Relaxed surfaces of FeRh2S4 (Fd-3m)

Miller indices refer to the conventional cell with roughly a = 9.9 Å. A slab's termination, or an adsorbate's site, needn't be the most stable one. Unless it was free, the lattice is the bulk crystal's, which may come from another functional.

A (100) slab (6 Fe, 12 Rh and 24 S atoms, net moment 2 μB), relaxed in r2SCAN+rVV10 with the first 14 atoms held:
42
Lattice="6.9562 0 0 0.0492 6.9561 0 0 0 28.0163" pbc="T T F"
S 3.635 3.489 12.106
S 6.849 3.467 12.106
Rh 5.229 1.739 12.208
Rh 5.254 5.217 12.208
S 3.61 0.011 12.31
S 6.873 6.945 12.31
Fe 1.764 3.478 13.442
S 5.217 1.607 14.574
S 5.266 5.349 14.574
Rh 0 0 14.676
Rh 3.478 0 14.676
S 1.739 1.607 14.778
S 1.788 5.349 14.778
Fe 5.242 3.478 15.91
S 0.128 0.009 7.208
S 3.399 6.947 7.208
Rh 1.752 1.734 7.39
S 0.197 3.488 7.366
S 3.331 3.468 7.366
Rh 1.776 5.222 7.39
Fe 5.217 0 8.449
S 1.761 1.861 9.624
S 1.766 5.095 9.624
Rh 0.056 3.478 9.736
Rh 3.471 3.478 9.736
S 5.239 1.885 9.824
S 5.245 5.071 9.824
Fe 1.739 0 10.989
S 0.091 0.007 17.111
Rh 1.752 1.866 17.1
Rh 1.776 5.09 17.1
S 3.436 6.949 17.111
S 0.117 3.486 17.161
S 3.411 3.47 17.161
Fe 5.217 0 18.425
Fe 1.739 0 18.831
Rh 3.543 3.479 19.396
Rh 6.94 3.477 19.396
S 5.239 1.913 19.558
S 5.244 5.043 19.558
S 1.764 1.963 19.826
S 1.763 4.993 19.826

A (310) slab (14 Fe, 28 Rh and 56 S atoms, net moment 1.9 μB), relaxed in r2SCAN+rVV10:
98
Lattice="9.8723 0 0 0 15.5105 0 0 0 25.3978" pbc="T T F"
S 2.404 6.451 6.989
S 2.387 14.349 7.136
S 0.081 1.064 7.821
Rh 2.497 0.999 8.044
S 4.88 8.51 8.022
S 4.826 0.939 8.082
Rh 2.557 8.446 8.13
S 0.155 8.598 8.112
S 7.312 3.208 8.747
Fe 2.933 12.919 8.738
S 7.5 10.956 8.799
Rh 4.99 3.118 8.901
S 2.622 3.245 8.884
Fe 2.102 5.542 8.886
S 2.318 10.741 8.861
Rh 0.876 14.671 8.854
Rh 9.819 10.794 8.95
Fe 8.649 1.566 9.549
S 5.056 5.37 9.531
Rh 7.386 5.373 9.625
Fe 6.126 9.326 9.572
S 9.77 5.479 9.694
Rh 7.373 13.094 9.699
S 4.961 13.284 9.692
S 9.653 12.952 9.786
Rh 4.869 0.067 10.311
S 2.485 0.163 10.309
S 2.355 7.715 10.265
S 7.489 7.605 10.4
Rh 9.867 7.766 10.362
S 7.262 15.388 10.385
S 4.829 2.312 11.001
Rh 2.465 2.363 11.121
S 0.076 9.984 11.056
Fe 3.771 6.147 11.152
Rh 2.409 10.045 11.151
S 0.085 2.381 11.256
S 4.799 10.134 11.269
Fe 1.239 13.929 11.257
S 7.459 4.731 11.833
Rh 9.832 4.649 11.915
Rh 4.92 12.417 11.908
S 7.252 12.53 11.903
S 2.344 4.571 12.029
S 2.552 12.257 11.958
S 4.986 14.701 12.535
S 9.712 6.898 12.56
Fe 6.165 3.092 12.699
Rh 7.358 6.954 12.697
Fe 8.592 10.847 12.699
Rh 7.358 14.741 12.701
S 9.712 14.797 12.837
S 4.986 6.994 12.863
S 2.344 1.613 13.369
S 2.552 9.438 13.44
Rh 9.832 1.535 13.482
S 7.252 9.164 13.494
Rh 4.92 9.278 13.489
S 7.459 1.454 13.565
S 0.085 3.803 14.142
Fe 1.239 7.766 14.141
S 4.799 11.561 14.129
Fe 3.771 0.037 14.246
Rh 2.409 11.649 14.246
Rh 2.465 3.821 14.277
S 0.076 11.71 14.341
S 4.829 3.872 14.396
S 7.262 6.307 15.012
Rh 9.867 13.929 15.036
S 7.489 14.09 14.998
S 2.485 6.021 15.088
Rh 4.869 6.117 15.087
S 2.355 13.98 15.133
S 9.653 8.743 15.612
S 9.77 0.706 15.703
S 4.961 8.411 15.705
Rh 7.373 8.601 15.699
Rh 7.386 0.812 15.773
Fe 8.649 4.618 15.849
Fe 6.126 12.369 15.826
S 5.056 0.814 15.867
Rh 9.819 10.901 16.448
Fe 2.102 0.642 16.512
S 2.622 2.939 16.514
Rh 4.99 3.066 16.497
Rh 0.876 7.024 16.544
S 2.318 10.954 16.536
S 7.5 10.739 16.599
S 7.312 2.976 16.65
Fe 2.933 8.775 16.66
S 4.826 5.245 17.316
S 0.155 13.097 17.285
Rh 2.557 13.249 17.268
Rh 2.497 5.185 17.354
S 4.88 13.185 17.376
S 0.081 5.121 17.577
S 2.387 7.346 18.261
S 2.404 15.244 18.409

A (310) slab (14 Fe, 28 Rh and 56 S atoms, net moment 1 μB), relaxed in r2SCAN+rVV10:
98
Lattice="9.8723 0 0 0 15.5105 0 0 0 25.3978" pbc="T T F"
S 2.381 6.466 6.97
S 2.567 14.441 6.977
S 0.053 0.838 8.016
S 4.864 8.527 8.035
Rh 2.457 1.039 8.087
S 4.793 0.966 8.135
Rh 2.543 8.449 8.133
S 0.141 8.596 8.107
Fe 3.124 12.843 8.463
S 7.287 3.244 8.752
S 2.313 10.758 8.825
S 7.487 10.975 8.75
Rh 1.141 14.435 8.765
Rh 4.967 3.151 8.911
S 2.599 3.274 8.865
Fe 2.084 5.58 8.874
Rh 9.809 10.796 8.926
S 5.031 5.407 9.537
Fe 8.576 1.604 9.599
Rh 7.363 5.404 9.631
Fe 6.126 9.354 9.567
S 9.755 5.502 9.698
S 9.661 12.957 9.747
Rh 7.379 13.119 9.651
S 4.98 13.286 9.681
S 2.511 0.114 10.315
Rh 4.867 0.055 10.335
S 2.337 7.745 10.28
S 7.479 7.635 10.402
Rh 9.851 7.782 10.365
S 7.256 15.395 10.396
S 4.811 2.313 11.005
S 0.056 10.017 11.045
Rh 2.445 2.35 11.095
Rh 2.41 10.065 11.138
Fe 3.738 6.158 11.163
Fe 1.192 13.942 11.244
S 0.07 2.383 11.262
S 4.787 10.136 11.271
S 7.447 4.753 11.834
Rh 9.818 4.653 11.914
Rh 4.911 12.412 11.904
S 7.268 12.515 11.859
S 2.332 4.559 12.035
S 2.547 12.268 11.992
S 9.708 6.898 12.564
S 4.986 14.683 12.552
Fe 6.152 3.092 12.699
Rh 7.355 6.969 12.692
Fe 8.581 10.847 12.699
Rh 7.355 14.725 12.706
S 4.986 7.012 12.845
S 9.708 14.797 12.834
S 2.332 1.626 13.363
S 2.547 9.427 13.406
Rh 9.818 1.531 13.483
S 7.268 9.18 13.538
Rh 4.911 9.283 13.494
S 7.447 1.431 13.564
S 0.07 3.802 14.135
S 4.787 11.559 14.127
Fe 3.738 0.026 14.235
Fe 1.192 7.753 14.154
Rh 2.445 3.835 14.303
Rh 2.41 11.63 14.26
S 4.811 3.871 14.393
S 0.056 11.678 14.353
S 7.256 6.3 15.002
Rh 9.851 13.913 15.033
S 7.479 14.06 14.996
S 2.511 6.071 15.083
Rh 4.867 6.129 15.062
S 2.337 13.95 15.118
S 9.755 0.682 15.699
S 4.98 8.409 15.717
Rh 7.379 8.576 15.747
S 9.661 8.737 15.651
Rh 7.363 0.78 15.767
Fe 8.576 4.58 15.799
Fe 6.126 12.341 15.831
S 5.031 0.777 15.861
Fe 2.084 0.605 16.524
S 2.599 2.91 16.532
Rh 4.967 3.033 16.487
Rh 9.809 10.898 16.471
S 7.287 2.941 16.645
Rh 1.141 7.26 16.633
S 7.487 10.72 16.647
S 2.313 10.936 16.573
Fe 3.124 8.852 16.935
Rh 2.457 5.145 17.311
S 4.793 5.219 17.263
S 0.141 13.099 17.291
Rh 2.543 13.245 17.265
S 0.053 5.346 17.382
S 4.864 13.168 17.363
S 2.567 7.254 18.421
S 2.381 15.229 18.428

A (311) slab (8 Fe, 16 Rh and 32 S atoms, net moment 2.5 μB), relaxed in r2SCAN+rVV10 with the first 22 atoms held:
56
Lattice="6.9562 0 0 -3.4043 11.5428 0 0 0 26.229" pbc="T T F"
Rh 1.751 2.627 10.976
Rh 0.049 8.399 10.976
Rh 3.527 8.399 10.976
Fe 5.217 0.528 11.347
S -1.69 9.895 11.571
S 3.371 4.146 11.806
S 0.157 4.166 11.816
S 1.788 9.808 11.755
Rh 1.776 5.771 12.463
S 0.181 7.397 13.119
S 3.395 7.377 13.11
S 1.764 1.735 13.171
S 5.242 1.648 13.355
Fe -1.665 11.015 13.578
Rh 0.025 3.144 13.95
Rh 3.503 3.144 13.95
Rh 1.801 8.915 13.95
Fe -1.69 6.816 14.322
S 1.764 4.64 14.545
S 5.242 4.553 14.729
S 3.42 10.433 14.781
S 0.206 10.454 14.791
S 3.417 6.426 6.578
S 5.211 0.757 7.086
S 1.72 0.626 7.388
Rh -0.013 2.03 8.013
Fe 3.454 4.755 7.966
Rh 3.466 2.014 8.07
S 5.248 3.607 8.656
Rh 3.553 7.167 8.691
S 1.713 3.504 8.754
S -0.141 9.343 8.795
Fe 1.43 10.931 8.798
S 3.425 9.572 8.913
Rh -1.711 10.991 9.468
S 3.415 0.981 10.133
S 0.114 1.109 10.123
S -1.721 6.903 10.285
S 1.806 6.907 10.34
Fe 5.25 4.701 10.623
Rh 5.234 0.493 15.457
S -0.168 2.149 16.104
S 3.695 2.178 16.145
S 1.762 8.005 16.159
S -1.733 7.876 16.306
Fe 1.934 5.745 16.503
Fe 1.761 1.225 16.809
Rh 5.325 3.841 16.918
Rh 3.519 9.427 16.85
Rh 0.007 9.401 16.957
S 1.785 10.854 17.524
S 0.193 5.046 17.65
S -1.75 10.772 17.729
S 3.619 5.213 17.828
Rh -1.415 6.528 18.089
S -0.257 8.202 18.936

A (210) slab (10 Fe, 20 Rh and 40 S atoms, net moment 0.9 μB), relaxed in r2SCAN+rVV10 with the first 23 atoms held:
70
Lattice="9.8723 0 0 -4.9362 10.9754 0 0 0 25.5438" pbc="T T F"
Fe 3.702 6.027 11.08
S 0.102 9.835 11.502
Rh 0 4.378 11.631
S 7.506 4.499 11.579
Rh 2.468 9.865 11.631
S 2.366 4.256 11.684
S 4.834 9.896 11.761
Fe 6.17 2.728 12.183
S -0.102 6.536 12.604
Rh 0 1.079 12.734
S 2.366 1.201 12.681
Rh -2.468 6.567 12.734
S 7.506 0.957 12.786
S 5.038 6.597 12.863
Fe -1.234 10.405 13.285
S 0.102 3.238 13.707
Rh 2.468 3.268 13.836
Rh 4.936 8.755 13.836
S 2.57 8.877 13.783
S -2.57 8.634 13.889
S 4.834 3.298 13.965
Fe 1.234 7.106 14.387
S 4.834 10.914 14.809
S 2.594 6.699 7.141
S -2.885 6.528 7.306
Rh 4.858 6.999 7.653
S 7.191 3.408 8.19
S 2.582 3.108 8.326
Rh 2.663 8.681 8.39
S 0.252 8.826 8.42
S 4.978 9.094 8.394
Rh 4.9 3.35 8.538
Fe 2.044 5.22 8.699
S 2.68 0.105 9.34
Fe 8.264 1.85 9.314
S 4.978 5.474 9.333
Rh 7.341 5.475 9.341
S 2.388 10.792 9.438
Rh 0.053 10.926 9.464
S -0.078 5.532 9.57
Fe -3.546 9.435 10.104
S 4.864 2.105 10.416
Rh 2.504 2.143 10.497
Rh 0.046 7.69 10.528
S 2.406 7.776 10.499
S -2.339 7.515 10.556
S 0.147 2.229 10.666
Rh 7.387 0.026 14.945
S 7.278 5.573 14.928
S 2.553 5.329 14.99
Rh 4.888 5.434 14.965
S 0.124 10.936 15.047
Fe -1.209 3.803 15.523
Rh 4.909 2.126 16.047
S 2.538 2.208 15.975
S 5.064 7.638 15.972
Rh -2.4 7.715 15.952
S 7.283 2.035 16.134
S -0.093 7.641 16.098
Fe 1.296 0.396 16.591
Rh 2.312 4.237 16.963
S 4.678 4.278 17.031
Fe 3.859 9.325 17.007
Rh 0.133 9.793 17.028
S -2.183 9.72 17.085
S 0.048 4.311 17.197
Rh 7.325 0.297 17.693
S 5.139 0.936 18.079
S 9.599 0.139 18.162
S 2.006 9.093 18.281

A (111) slab (8 Fe, 16 Rh and 32 S atoms), relaxed in r2SCAN+rVV10 with the first 22 atoms held:
56
Lattice="6.9808 0 0 0 12.0343 0 0 0 25.7126" pbc="T T F"
S 3.49 1.843 11.503
S 1.601 5.074 11.484
S 5.38 5.074 11.484
S 0 7.861 11.503
S 1.889 11.091 11.484
S 5.092 11.091 11.484
S 0 1.982 11.601
S 3.49 7.999 11.601
Rh 1.745 0.984 12.856
Rh 5.236 0.984 12.856
Rh 0 3.992 12.856
Rh 1.745 7.001 12.856
Rh 5.236 7.001 12.856
Rh 3.49 10.01 12.856
S 0 6.003 14.111
S 3.49 12.02 14.111
S 0 0.124 14.21
S 1.601 2.911 14.229
S 5.38 2.911 14.229
S 3.49 6.142 14.21
S 1.889 8.928 14.229
S 5.092 8.928 14.229
S 2.39 7.347 7.627
S 3.896 10.384 8.394
S 2.062 0.958 8.547
S 0.381 4.335 8.5
S 5.525 1.406 8.613
S 3.801 4.005 8.567
S 5.612 7.244 8.555
S 6.752 10.281 8.568
Rh 0.718 8.253 8.753
Rh 2.262 5.592 8.931
Rh 1.836 10.777 9.224
Fe 3.645 8.253 9.251
Fe 0.362 2.227 9.36
Rh 3.917 0.266 9.78
Rh 6.857 6.016 10.04
Fe 3.507 3.999 10.711
Fe 6.948 10.014 10.803
Fe 3.458 3.988 14.91
Fe 0.016 10.003 15.001
Rh 3.367 7.987 15.672
Rh 0.427 1.702 15.933
Fe 3.853 11.775 16.353
Rh 5.327 3.226 16.488
Fe 0.154 5.749 16.462
Rh 5.752 8.41 16.783
Rh 4.208 5.75 16.959
S 2.035 0.563 17.1
S 3.262 3.721 17.144
S 0.309 9.998 17.146
S 5.553 1.01 17.166
S 2.122 6.759 17.158
S 3.871 9.667 17.213
S 0.406 3.618 17.32
S 5.88 6.655 18.086

A (310) slab (14 Fe, 28 Rh and 56 S atoms, net moment 3.4 μB), relaxed in r2SCAN+rVV10:
98
Lattice="9.8723 0 0 0 15.5105 0 0 0 26.5716" pbc="T T F"
S 9.222 5.957 7.406
S 2.316 8.483 7.71
S 7.731 7.318 7.991
S 2.837 12.54 8.128
Rh 0.074 8.087 8.177
S 9.709 2.551 8.564
S 0.11 10.355 8.684
S 4.797 10.125 8.915
Rh 2.494 10.415 9.031
Rh 1.888 2.912 9.21
S 7.066 12.419 9.303
Rh 9.706 4.766 9.425
S 2.379 5.066 9.425
Rh 4.739 12.343 9.519
Fe 2.884 7.364 9.555
S 7.416 4.668 9.751
S 5.083 14.683 9.823
Fe 1.828 13.258 10.013
Rh 7.374 14.548 10.125
S 9.835 14.694 10.067
S 9.797 7.042 10.244
Rh 7.436 6.948 10.278
Fe 8.535 10.956 10.259
S 5.043 7.083 10.423
Rh 0.058 1.546 10.717
S 7.598 1.298 10.795
S 2.494 1.579 10.873
S 7.315 9.22 11.127
S 2.553 9.259 11.074
Rh 4.958 9.332 11.112
Fe 3.833 15.453 11.485
Fe 6.948 3.318 11.56
S 0.116 3.813 11.576
Rh 2.464 3.947 11.659
S 4.876 11.614 11.688
S 4.822 4.03 11.807
Rh 2.545 11.543 11.79
Fe 1.184 7.713 11.943
S 0.142 11.591 11.93
S 2.393 13.85 12.322
S 7.521 13.974 12.331
Rh 0.006 13.913 12.39
Rh 4.926 6.22 12.615
S 7.345 6.337 12.64
S 2.564 6.077 12.689
S 9.802 0.689 12.951
Rh 7.445 0.681 13.118
S 5.066 0.771 13.209
Fe 8.702 4.63 13.286
Fe 6.245 12.385 13.286
S 5.066 8.489 13.362
Rh 7.445 8.579 13.453
S 9.802 8.571 13.62
S 7.345 2.923 13.931
S 2.564 3.183 13.883
Rh 4.926 3.04 13.957
S 7.521 10.797 14.241
Rh 0.006 10.857 14.181
S 2.393 10.92 14.25
Fe 1.184 1.547 14.628
S 0.142 13.18 14.642
S 4.822 5.23 14.765
Rh 2.545 13.228 14.782
Rh 2.464 5.313 14.913
S 4.876 13.156 14.884
S 0.116 5.447 14.996
Fe 6.948 5.942 15.011
Fe 3.833 9.317 15.087
S 7.315 0.04 15.444
S 2.553 0.001 15.498
Rh 4.958 15.439 15.46
S 2.494 7.681 15.698
S 7.598 7.962 15.776
Rh 0.058 7.714 15.854
S 5.043 2.177 16.149
S 9.797 2.218 16.328
Rh 7.436 2.312 16.293
Fe 8.535 13.815 16.313
Rh 7.374 10.223 16.446
S 9.835 10.076 16.505
Fe 1.828 11.512 16.558
S 5.083 10.088 16.748
S 7.416 4.592 16.82
Fe 2.884 1.896 17.016
S 2.379 4.194 17.146
Rh 9.706 4.494 17.146
Rh 4.739 12.428 17.052
S 7.066 12.351 17.269
Rh 1.888 6.348 17.361
Rh 2.494 14.355 17.541
S 4.797 14.645 17.657
S 0.11 14.416 17.887
S 9.709 6.709 18.008
Rh 0.074 1.173 18.395
S 2.837 12.231 18.444
S 7.731 1.942 18.581
S 2.316 0.777 18.861
S 9.222 3.303 19.166

A (311) slab (8 Fe, 16 Rh and 32 S atoms), relaxed in r2SCAN+rVV10 with the first 23 atoms held:
56
Lattice="6.9562 0 0 -3.4043 11.5428 0 0 0 25.592" pbc="T T F"
S 0.132 1.109 10.801
S 3.346 1.089 10.791
S -1.69 6.99 10.853
S 1.788 6.903 11.037
Fe 5.242 4.727 11.26
Rh 1.751 2.627 11.632
Rh 0.049 8.399 11.632
Rh 3.527 8.399 11.632
Fe 5.217 0.528 12.004
S -1.69 9.895 12.227
S 1.788 9.808 12.411
S 3.371 4.146 12.463
S 0.157 4.166 12.473
Rh 1.776 5.771 13.119
S 1.764 1.735 13.828
S 0.181 7.397 13.776
S 3.395 7.377 13.766
S 5.242 1.648 14.012
Fe -1.665 11.015 14.235
Rh 0.025 3.144 14.607
Rh 3.503 3.144 14.607
Rh 1.801 8.915 14.607
Fe -1.69 6.816 14.979
Rh 5.245 4.663 7.527
S 5.219 0.856 7.726
S -0.123 6.264 7.855
S 3.676 6.284 7.856
S 1.74 0.689 8.037
Rh -0.007 2.127 8.694
Rh 3.49 2.123 8.696
Rh -1.692 7.773 8.699
Fe 1.796 10.386 8.679
Fe 1.775 5.792 9.009
S 1.743 3.534 9.448
S 5.222 3.543 9.356
S -0.111 9.413 9.46
S 3.701 9.422 9.466
Rh -1.676 11.07 10.137
S 1.766 4.603 15.193
S 5.244 4.544 15.278
S 0.199 10.424 15.466
S 3.424 10.411 15.463
Rh 5.226 0.479 16.091
S -0.164 2.138 16.768
S 3.68 2.149 16.774
S 1.804 8.007 16.843
S -1.674 7.9 16.962
Fe 1.776 5.76 17.09
Fe 1.757 1.22 17.503
Rh 5.248 3.941 17.455
Rh 0.048 9.417 17.489
Rh 3.565 9.414 17.493
S -0.076 5.38 17.998
S 3.622 5.382 18.016
S 1.807 10.836 18.186
S -1.671 10.731 18.376

A (311) slab (8 Fe, 16 Rh and 32 S atoms, net moment 1.3 μB), relaxed in r2SCAN+rVV10 with the first 23 atoms held:
56
Lattice="6.9562 0 0 -3.4043 11.5428 0 0 0 25.592" pbc="T T F"
S 0.132 1.109 10.801
S 3.346 1.089 10.791
S -1.69 6.99 10.853
S 1.788 6.903 11.037
Fe 5.242 4.727 11.26
Rh 1.751 2.627 11.632
Rh 0.049 8.399 11.632
Rh 3.527 8.399 11.632
Fe 5.217 0.528 12.004
S -1.69 9.895 12.227
S 1.788 9.808 12.411
S 3.371 4.146 12.463
S 0.157 4.166 12.473
Rh 1.776 5.771 13.119
S 1.764 1.735 13.828
S 0.181 7.397 13.776
S 3.395 7.377 13.766
S 5.242 1.648 14.012
Fe -1.665 11.015 14.235
Rh 0.025 3.144 14.607
Rh 3.503 3.144 14.607
Rh 1.801 8.915 14.607
Fe -1.69 6.816 14.979
Rh 5.249 4.689 7.536
S 5.222 0.839 7.738
S -0.102 6.264 7.9
S 3.656 6.277 7.897
S 1.743 0.678 8.029
Rh -0.008 2.107 8.707
Rh 3.497 2.104 8.708
Rh -1.694 7.769 8.702
Fe 1.794 10.362 8.671
Fe 1.777 5.767 9.027
S 1.747 3.509 9.429
S 5.225 3.533 9.353
S -0.114 9.412 9.459
S 3.701 9.422 9.466
Rh -1.676 11.069 10.141
S 1.765 4.618 15.171
S 5.243 4.537 15.357
S 0.201 10.422 15.465
S 3.421 10.409 15.461
Rh 5.225 0.476 16.088
S -0.167 2.143 16.761
S 3.681 2.155 16.767
S 1.803 7.978 16.821
S -1.675 7.922 16.906
Fe 1.777 5.657 17.213
Fe 1.757 1.246 17.537
Rh 5.246 3.875 17.512
Rh 0.052 9.412 17.477
Rh 3.559 9.41 17.479
S 1.807 10.836 18.175
S -0.034 5.195 18.313
S 3.588 5.212 18.318
S -1.672 10.731 18.353

A (111) slab (4 Fe, 8 Rh and 16 S atoms, net moment 2 μB), relaxed in r2SCAN+rVV10 with the first 11 atoms held:
28
Lattice="6.9562 0 0 -3.4535 6.0384 0 0 0 25.0018" pbc="T T F"
S 1.764 3.012 11.268
S 3.635 0.076 11.385
S 6.849 0.062 11.367
S 5.242 2.846 11.385
Fe -1.69 5.015 12.146
Rh 5.254 0.987 12.856
Fe 1.788 2.998 13.567
S -0.083 1.899 14.327
S 3.659 1.912 14.346
S 1.813 5.168 14.327
S -1.665 5.001 14.444
Rh 1.78 3.002 7.31
Fe -1.703 5.023 8.344
S 1.759 1.158 8.647
S 0.174 3.934 8.635
S 3.371 3.936 8.647
S 5.242 0.995 8.759
Rh 0.017 1.989 10.019
Rh 3.52 1.993 10.015
Rh 1.784 5.037 10.019
Rh -1.674 2.979 15.741
Rh 0.085 6.013 15.741
Rh -3.408 6.012 15.751
Fe 1.857 2.958 16.431
S 5.272 0.977 16.972
S -0.002 4.036 17.022
S 1.798 0.831 17.082
S 3.674 4.065 17.082

A (310) slab (22 Fe, 44 Rh and 88 S atoms, net moment 1.2 μB), relaxed in r2SCAN+rVV10 with the first 52 atoms held:
154
Lattice="9.8723 0 0 0 15.5105 0 0 0 31.6371" pbc="T T F"
S 5.038 7.018 12.822
S 9.771 14.773 12.822
S 2.366 1.651 13.409
S 2.57 9.406 13.409
S 7.506 1.425 13.548
Rh 0 1.538 13.479
S 7.302 9.18 13.548
Rh 4.936 9.293 13.479
S 0.102 3.813 14.135
S 4.834 11.568 14.135
Rh 2.468 3.861 14.259
Fe 1.234 7.739 14.259
Rh 2.468 11.616 14.259
Fe 3.702 15.494 14.259
S 4.834 3.909 14.382
S 0.102 11.665 14.382
Rh 4.936 6.184 15.039
S 7.302 6.297 14.969
Rh 0 13.94 15.039
S 7.506 14.053 14.969
S 2.57 6.071 15.108
S 2.366 13.827 15.108
S 9.771 0.704 15.695
S 5.038 8.459 15.695
Rh 7.404 0.752 15.819
Fe 8.638 4.63 15.819
Rh 7.404 8.508 15.819
Fe 6.17 12.385 15.819
S 5.038 0.801 15.942
S 9.771 8.556 15.942
S 2.57 3.189 16.529
S 2.366 10.944 16.529
Rh 4.936 3.076 16.598
Rh 0 10.831 16.598
S 7.302 2.963 16.668
S 7.506 10.718 16.668
S 4.834 5.351 17.255
S 0.102 13.106 17.255
Fe 1.234 1.521 17.378
Rh 2.468 5.399 17.378
Fe 3.702 9.277 17.378
Rh 2.468 13.154 17.378
S 0.102 5.447 17.502
S 4.834 13.202 17.502
S 7.302 0.08 18.089
S 7.506 7.835 18.089
S 2.366 7.609 18.228
Rh 0 7.722 18.158
S 2.57 15.364 18.228
Rh 4.936 15.477 18.158
S 5.038 2.242 18.815
S 9.771 9.997 18.815
S 2.434 6.467 6.96
S 2.612 14.445 6.991
S 0.099 0.841 8.017
S 4.91 8.536 8.026
Rh 2.5 1.037 8.103
Rh 2.588 8.447 8.141
S 0.189 8.591 8.115
S 4.836 0.954 8.156
Fe 3.161 12.846 8.478
S 7.337 3.232 8.779
S 2.36 10.754 8.817
S 7.537 10.966 8.766
Rh 1.18 14.432 8.774
Rh 5.017 3.14 8.932
S 2.653 3.27 8.888
Fe 2.13 5.605 8.872
Rh 9.853 10.79 8.941
S 5.088 5.404 9.521
Fe 8.633 1.592 9.608
Rh 7.408 5.395 9.644
Fe 6.165 9.345 9.566
S 9.803 5.504 9.699
Rh 7.428 13.104 9.665
S 5.03 13.283 9.686
S 9.712 12.95 9.763
S 2.551 0.097 10.328
S 2.39 7.703 10.277
Rh 4.906 0.042 10.351
S 7.527 7.637 10.395
Rh 0.033 7.779 10.376
S 7.299 15.387 10.392
S 4.855 2.306 11.018
Rh 2.49 2.339 11.11
S 0.101 10.011 11.05
Rh 2.445 10.057 11.133
Fe 3.789 6.143 11.156
Fe 1.252 13.921 11.248
S 0.122 2.395 11.27
S 4.823 10.135 11.263
S 7.5 4.762 11.827
Rh 9.867 4.661 11.914
Rh 4.957 12.405 11.911
S 7.311 12.503 11.859
S 2.374 4.554 12.008
S 2.596 12.257 11.983
S 9.766 6.929 12.592
S 5.034 14.681 12.584
Fe 6.18 3.097 12.723
Rh 7.403 6.959 12.683
Fe 8.638 10.842 12.729
Rh 7.407 14.705 12.693
Fe 6.18 6.163 18.914
Rh 7.407 10.065 18.944
Fe 8.638 13.928 18.908
Rh 7.403 2.301 18.954
S 9.766 2.331 19.046
S 5.034 10.09 19.053
S 2.374 4.706 19.629
Rh 9.867 4.599 19.723
Rh 4.957 12.365 19.726
S 2.596 12.514 19.654
S 7.5 4.498 19.81
S 7.311 12.267 19.778
S 0.122 6.865 20.367
Fe 1.252 10.85 20.389
S 4.823 14.636 20.374
Fe 3.789 3.117 20.481
Rh 2.49 6.921 20.527
Rh 2.445 14.713 20.504
S 4.855 6.954 20.619
S 0.101 14.759 20.587
S 7.527 1.623 21.242
S 7.299 9.383 21.245
Rh 0.033 1.481 21.261
S 2.551 9.163 21.309
Rh 4.906 9.218 21.287
S 2.39 1.556 21.361
S 9.803 3.756 21.938
S 9.712 11.821 21.874
Rh 7.408 3.865 21.993
Fe 8.633 7.668 22.029
S 5.03 11.488 21.951
Rh 7.428 11.667 21.972
S 5.088 3.856 22.116
Fe 6.165 15.426 22.071
S 2.653 5.99 22.749
Rh 5.017 6.12 22.705
Rh 9.853 13.981 22.696
Fe 2.13 3.655 22.765
S 2.36 14.016 22.82
S 7.337 6.028 22.858
Rh 1.18 10.338 22.864
S 7.537 13.805 22.871
Fe 3.161 11.924 23.16
S 0.189 0.669 23.523
Rh 2.588 0.813 23.496
Rh 2.5 8.223 23.534
S 4.836 8.306 23.481
S 4.91 0.724 23.611
S 0.099 8.419 23.621
S 2.612 10.325 24.647
S 2.434 2.793 24.677
